Relaxed surfaces of Zr2Fe2SiGe (P-6)

Miller indices refer to the conventional cell with roughly a = 6.6 Å, c = 7.5 Å. A slab's termination, or an adsorbate's site, needn't be the most stable one. Unless it was free, the lattice is the bulk crystal's, which may come from another functional.

A (11-22) slab (36 Fe, 18 Ge, 18 Si and 36 Zr atoms, net moment 0.1 μB), relaxed in r2SCAN with the first 36 atoms held:
108
Lattice="9.8943 0 0 -0.0084 11.6092 0 0 0 28.6046" pbc="T T F"
Fe 5.553 0.043 12.43
Ge 8.047 0.006 12.465
Fe 0.659 5.848 12.482
Si 3.097 5.81 12.464
Zr 2.686 0.028 12.915
Zr 7.64 5.836 12.904
Fe 4.988 7.216 13.041
Fe 0.101 1.412 13.092
Fe 4.944 4.364 13.092
Fe 0.047 10.169 13.142
Zr 7.093 2.378 13.501
Zr 2.177 3.434 13.466
Zr 2.149 8.169 13.494
Zr 7.118 9.222 13.468
Si 4.427 1.951 13.705
Ge 9.375 3.869 13.707
Si 9.376 7.755 13.71
Ge 4.425 9.674 13.708
Si 0.835 0.007 14.929
Fe 8.291 0.045 14.947
Fe 3.283 5.85 14.895
Ge 5.777 5.813 14.93
Zr 5.378 0.033 15.369
Zr 0.416 5.834 15.38
Fe 2.725 1.414 15.506
Fe 7.679 4.366 15.607
Fe 7.724 7.218 15.557
Fe 2.673 10.171 15.557
Zr 4.856 3.419 15.933
Zr 9.801 9.241 15.931
Zr 9.781 2.366 15.959
Zr 4.822 8.184 15.966
Si 7.114 1.953 16.175
Ge 2.162 3.871 16.173
Si 2.157 7.757 16.17
Ge 7.105 9.676 16.172
Ge 2.82 0.007 7.456
Si 7.738 5.811 7.553
Fe 0.429 0.053 7.769
Fe 5.395 5.855 7.784
Zr 7.16 0.025 8.146
Zr 2.231 5.836 8.146
Fe 4.672 1.358 8.347
Fe 9.529 4.403 8.332
Fe 9.567 7.173 8.306
Ge 4.076 3.831 8.448
Ge 9.027 9.635 8.439
Fe 4.63 10.222 8.379
Si 9.024 1.977 8.527
Si 4.073 7.784 8.535
Zr 1.819 2.362 8.603
Zr 6.794 3.445 8.564
Zr 6.762 8.171 8.591
Zr 1.851 9.253 8.571
Fe 2.889 0.038 10.02
Fe 7.784 5.843 10.008
Ge 0.397 5.798 10.155
Si 5.342 11.606 10.153
Zr 0.006 0.023 10.382
Zr 4.938 5.825 10.401
Fe 7.257 1.407 10.512
Fe 2.337 4.356 10.635
Fe 2.362 7.214 10.569
Fe 7.224 10.165 10.582
Zr 4.405 2.409 11.002
Zr 9.378 3.359 10.988
Zr 9.339 8.234 11.006
Zr 4.432 9.19 10.987
Si 1.744 1.931 11.248
Ge 6.687 3.874 11.241
Si 6.682 7.738 11.241
Ge 1.735 9.68 11.243
Fe 1.044 0.045 17.379
Ge 3.529 0.005 17.393
Fe 6.048 5.849 17.442
Si 8.47 5.809 17.394
Zr 8.028 0.03 17.842
Zr 3.07 5.837 17.854
Fe 0.479 7.201 18.032
Fe 5.474 1.416 18.061
Fe 0.437 4.381 18.09
Fe 5.422 10.165 18.12
Zr 2.588 2.369 18.427
Zr 7.568 3.446 18.409
Zr 7.537 8.161 18.419
Zr 2.613 9.234 18.414
Si 9.819 1.936 18.606
Ge 4.876 3.892 18.615
Si 4.875 7.74 18.612
Ge 9.817 9.695 18.611
Fe 3.716 0.035 19.947
Si 6.151 0.014 19.948
Fe 8.608 5.84 19.907
Ge 1.206 5.819 20.047
Zr 0.845 0.044 20.316
Fe 8.073 1.399 20.328
Zr 5.791 5.849 20.33
Fe 3.162 7.254 20.344
Fe 3.114 4.338 20.389
Fe 8.018 10.196 20.369
Zr 5.267 2.438 20.824
Zr 0.324 3.327 20.809
Zr 0.303 8.283 20.827
Zr 5.274 9.172 20.807
Si 7.586 7.805 21.147
Si 2.644 1.974 21.155
Ge 7.579 3.839 21.217
Ge 2.625 9.666 21.225

A (10-11) slab (36 Fe, 18 Ge, 18 Si and 36 Zr atoms), relaxed in r2SCAN with the first 36 atoms held:
108
Lattice="9.8943 0 0 4.5241 12.6089 0 0 0 27.8274" pbc="T T F"
Zr 8.952 1.77 12.039
Zr 11.214 8.075 12.039
Si 6.284 1.305 12.076
Si 8.547 7.61 12.076
Zr 4.027 2.75 12.427
Ge 4.948 5.345 12.44
Fe 2.454 5.393 12.422
Zr 6.289 9.054 12.427
Ge 7.21 11.649 12.44
Fe 4.716 11.697 12.422
Fe 6.85 3.749 12.498
Fe 9.112 10.053 12.498
Ge 1.333 3.072 12.825
Ge 3.595 9.376 12.825
Zr 9.481 5.189 12.862
Zr 11.743 11.493 12.862
Fe 4.633 0.089 13.567
Fe 6.895 6.394 13.567
Si 8.96 0.345 14.341
Zr 1.731 0.818 14.32
Si 11.222 6.65 14.341
Zr 3.993 7.122 14.32
Zr 6.71 1.804 14.701
Fe 9.476 2.807 14.72
Fe 5.192 4.41 14.739
Si 7.629 4.383 14.708
Zr 8.972 8.109 14.701
Fe 11.738 9.111 14.72
Fe 7.454 10.715 14.739
Si 9.891 10.687 14.708
Ge 4.014 2.11 15.093
Zr 2.278 4.234 15.123
Ge 6.276 8.415 15.093
Zr 4.54 10.539 15.123
Fe 9.52 5.452 15.789
Fe 11.782 11.756 15.789
Si 10.847 3.228 7.475
Si 13.109 9.532 7.475
Zr 3.62 3.591 7.594
Zr 5.882 9.895 7.594
Ge 7.281 0.959 7.847
Ge 9.543 7.263 7.847
Zr 8.628 4.648 7.974
Ge 5.864 5.069 8.045
Zr 10.89 10.953 7.974
Ge 8.126 11.374 8.045
Fe 4.835 0.976 8.12
Fe 11.357 5.557 8.074
Fe 7.097 7.28 8.12
Fe 13.619 11.862 8.074
Zr 1.864 0.831 8.369
Zr 4.126 7.136 8.369
Fe 9.192 2.031 8.988
Fe 11.454 8.335 8.988
Zr 6.275 2.768 9.733
Zr 8.537 9.073 9.733
Si 3.591 2.253 9.841
Si 5.853 8.557 9.841
Fe 4.111 4.716 10.125
Fe 6.374 11.02 10.125
Si 0.005 0.014 10.19
Fe 7.449 0.021 10.195
Zr 1.349 3.726 10.174
Si 2.267 6.318 10.19
Fe 9.711 6.326 10.195
Zr 3.611 10.031 10.174
Ge 8.549 4.031 10.565
Zr 6.809 6.142 10.567
Ge 10.811 10.335 10.565
Zr 9.071 12.447 10.567
Fe 1.889 1.062 11.241
Fe 4.151 7.367 11.241
Si 4.014 5.685 16.61
Zr 6.678 6.14 16.601
Si 6.276 11.99 16.61
Zr 8.94 12.445 16.601
Zr 9.4 0.82 16.98
Fe 2.328 1.812 17.033
Ge 10.312 3.449 16.961
Fe 7.822 3.468 17.003
Zr 11.662 7.124 16.98
Fe 4.59 8.117 17.033
Fe 10.084 9.773 17.003
Ge 12.574 9.753 16.961
Ge 6.705 1.125 17.339
Ge 8.967 7.429 17.339
Zr 4.947 3.288 17.418
Zr 7.209 9.593 17.418
Fe 2.36 4.505 18.186
Fe 4.622 10.809 18.186
Zr 9.406 5.223 18.864
Zr 11.668 11.527 18.864
Fe 4.877 0.991 19.145
Si 6.754 4.82 19.087
Fe 7.139 7.295 19.145
Si 9.016 11.124 19.087
Fe 10.461 2.419 19.159
Zr 4.377 6.212 19.187
Fe 12.723 8.723 19.159
Zr 6.639 12.517 19.187
Si 2.956 2.471 19.302
Si 5.218 8.776 19.302
Zr 7.631 2.299 19.556
Zr 9.893 8.604 19.556
Ge 9.37 0.201 19.774
Ge 11.632 6.506 19.774
Fe 5.005 3.366 19.999
Fe 7.267 9.67 19.999

A (10-10) slab (24 Fe, 12 Ge, 12 Si and 24 Zr atoms, net moment 2.1 μB), relaxed in r2SCAN with the first 28 atoms held:
72
Lattice="7.2836 0 0 0 13.3934 0 0 0 26.6092" pbc="T T F"
Zr 0 5.304 11.304
Zr 3.642 5.293 11.318
Zr 0 12.001 11.304
Zr 3.642 11.99 11.318
Zr 0 1.992 12.374
Zr 3.642 1.989 12.357
Zr 0 8.689 12.374
Zr 3.642 8.686 12.357
Ge 1.821 6.686 12.809
Ge 5.462 6.686 12.809
Ge 1.821 13.382 12.809
Ge 5.462 13.382 12.809
Fe 1.784 4.139 13.305
Fe 5.5 4.139 13.305
Fe 1.784 10.836 13.305
Fe 5.5 10.836 13.305
Fe 1.782 1.687 14.789
Fe 5.502 1.687 14.789
Si 0 3.35 14.751
Ge 3.642 3.349 14.751
Zr 0 6.086 14.773
Zr 3.642 6.101 14.776
Fe 1.782 8.384 14.789
Fe 5.502 8.384 14.789
Si 0 10.047 14.751
Ge 3.642 10.046 14.751
Zr 0 12.783 14.773
Zr 3.642 12.798 14.776
Ge 3.642 11.815 7.677
Fe 2.379 0.477 8.1
Fe 4.905 0.477 8.1
Si 0 13.323 8.828
Ge 3.642 6.558 8.852
Zr 0 2.696 8.983
Zr 3.642 2.803 8.998
Si 0 6.771 8.965
Zr 0 9.534 8.999
Fe 1.649 5.032 9.093
Fe 5.634 5.032 9.093
Zr 3.642 9.414 9.059
Fe 1.707 11.636 9.125
Fe 5.577 11.636 9.125
Fe 1.732 0.863 10.344
Fe 5.552 0.863 10.344
Fe 1.839 7.536 10.324
Fe 5.445 7.536 10.324
Si 1.808 3.313 10.893
Si 5.476 3.313 10.893
Si 1.812 10.001 10.905
Si 5.472 10.001 10.905
Fe 1.769 4.22 16.135
Fe 5.515 4.22 16.135
Fe 1.769 10.922 16.175
Fe 5.515 10.922 16.175
Si 1.809 6.68 16.662
Si 5.475 6.68 16.662
Si 1.819 13.385 16.707
Si 5.465 13.385 16.707
Zr 0 2.003 17.141
Zr 3.642 1.99 17.168
Zr 0 8.648 17.175
Zr 3.642 8.643 17.159
Zr 3.642 11.9 18.041
Zr 3.642 5.342 18.144
Zr 0 11.91 18.063
Zr 0 5.367 18.203
Ge 1.812 3.409 18.588
Ge 5.472 3.409 18.588
Ge 1.814 10.032 18.757
Ge 5.47 10.032 18.757
Fe 2.015 7.534 18.96
Fe 5.268 7.534 18.96

A (10-12) slab (24 Fe, 12 Ge, 12 Si and 24 Zr atoms), relaxed in r2SCAN with the first 27 atoms held:
72
Lattice="6.6967 0 0 -0.0125 13.7049 0 0 0 27.2738" pbc="T T F"
Si 3.357 5.129 11.568
Si 0.002 11.978 11.562
Zr 0.595 0.868 12.088
Ge 3.348 0.889 12.075
Zr 3.953 7.724 12.086
Si 6.689 7.742 12.074
Ge 0.011 3.502 12.584
Ge 3.353 10.355 12.585
Fe 5.9 9.915 12.817
Fe 2.558 3.102 12.88
Zr 1.393 5.745 13.327
Zr 4.745 12.586 13.335
Fe 1.655 8.657 13.604
Fe 5.01 1.846 13.67
Zr 4.705 4.838 13.896
Zr 1.353 11.705 13.887
Fe 5.834 7.499 14.332
Fe 2.492 0.687 14.396
Si 3.357 7.061 14.647
Si 0.015 0.213 14.653
Zr 0.611 2.807 15.171
Si 3.347 2.825 15.159
Ge -0.007 9.677 15.16
Zr 3.938 9.656 15.173
Ge 0.011 5.438 15.67
Ge 3.353 12.29 15.669
Fe 2.558 4.998 15.901
Fe 4.939 11.675 7.813
Zr 4.68 0.89 7.926
Zr 1.316 7.868 7.938
Si -0.006 10.046 8.328
Si 3.358 3.148 8.391
Fe 5.719 3.643 8.48
Fe 2.437 10.54 8.478
Ge 6.681 5.806 8.912
Zr 0.513 12.635 9.035
Zr 3.918 5.755 9.091
Si 3.213 12.685 9.058
Ge 0.134 1.583 9.33
Ge 3.486 8.427 9.315
Fe 2.576 1.165 9.722
Fe 5.923 8.032 9.769
Zr 1.414 3.843 10.225
Zr 4.744 10.683 10.275
Fe 4.993 13.594 10.508
Fe 1.64 6.787 10.558
Zr 4.73 2.89 10.805
Zr 1.352 9.745 10.787
Fe 5.82 5.608 11.284
Fe 2.464 12.42 11.304
Fe 5.884 11.886 15.904
Zr 4.74 0.836 16.447
Zr 1.41 7.69 16.435
Fe 4.993 3.725 16.713
Fe 1.645 10.626 16.762
Zr 4.728 6.758 16.994
Zr 1.365 13.61 16.956
Fe 2.512 2.575 17.436
Fe 5.846 9.424 17.491
Si 0.123 2.146 17.869
Si 3.45 8.997 17.863
Zr 0.581 4.779 18.164
Zr 3.865 11.615 18.222
Si 6.557 11.578 18.171
Ge 3.327 4.77 18.305
Fe 5.862 0.058 18.74
Fe 2.43 6.962 18.741
Ge 6.668 7.392 18.923
Ge 3.348 0.535 18.986
Zr 4.705 2.734 19.278
Zr 1.339 9.674 19.302
Fe 1.572 12.57 19.429
